Relaxed structures: P63/mmc BaAgSb(0001) on C2/c Ta2O5(100)

4 cells of BaAgSb(0001) on 3 of Ta2O5(100), with [2-1-10] along [010]; the film is strained by −0.1% and −1.5% in the plane and +0.9% along its normal. The learned potential PET-MAD placed the film on the substrate, for up to three pairs of terminations. DFT then relaxed up to 6 Å on each side of the interface, with the rest of the substrate held and the rest of the film rigid, and the same atoms of each slab alone.

The strained slab of P63/mmc BaAgSb(0001) alone (20 Ag, 20 Ba and 20 Sb atoms), relaxed in r2SCAN+rVV10:
60
Lattice="4.8378 0 0 0 16.5326 0 0 0 35.84" pbc="T T F"
Ba 0.005 1.316 6.705
Ba 0.005 9.582 6.705
Sb 2.424 2.872 8.434
Sb 2.424 11.138 8.434
Ag 0.006 4.259 8.511
Ag 0.006 12.525 8.511
Ag 2.425 0.05 8.753
Sb 0.006 6.974 8.768
Ag 2.425 8.316 8.753
Sb 0.006 15.24 8.768
Ba 2.425 5.568 10.924
Ba 2.425 13.834 10.924
Ba 0.006 1.497 10.984
Ba 0.006 9.763 10.984
Sb 2.425 0.093 13.274
Ag 2.426 2.855 13.274
Sb 0.006 4.226 13.274
Ag 0.007 6.989 13.274
Sb 2.425 8.359 13.274
Ag 2.426 11.122 13.274
Sb 0.006 12.492 13.274
Ag 0.007 15.255 13.274
Ba 0.006 1.472 15.595
Ba 2.425 5.605 15.595
Ba 0.006 9.738 15.595
Ba 2.425 13.871 15.595
Ag 2.423 0.09 17.917
Sb 2.424 2.852 17.918
Ag 0.004 4.223 17.917
Sb 0.006 6.986 17.918
Ag 2.423 8.356 17.917
Sb 2.424 11.119 17.918
Ag 0.004 12.489 17.917
Sb 0.006 15.252 17.918
Ba 0.005 1.473 20.242
Ba 2.424 5.607 20.242
Ba 0.005 9.74 20.242
Ba 2.424 13.873 20.242
Sb 2.425 0.093 22.565
Ag 2.426 2.855 22.565
Sb 0.006 4.226 22.565
Ag 0.007 6.989 22.565
Sb 2.425 8.359 22.565
Ag 2.426 11.122 22.565
Sb 0.006 12.492 22.565
Ag 0.007 15.255 22.565
Ba 0.005 1.424 24.918
Ba 2.423 5.638 24.867
Ba 0.005 9.69 24.918
Ba 2.423 13.905 24.867
Sb 2.427 2.852 27.058
Ag 0.008 4.172 27.059
Sb 2.427 11.118 27.058
Ag 0.008 12.438 27.059
Ag 2.422 0.146 27.338
Ag 2.422 8.412 27.338
Sb 0.004 6.99 27.391
Sb 0.004 15.256 27.391
Ba 2.422 5.432 29.161
Ba 2.422 13.698 29.161
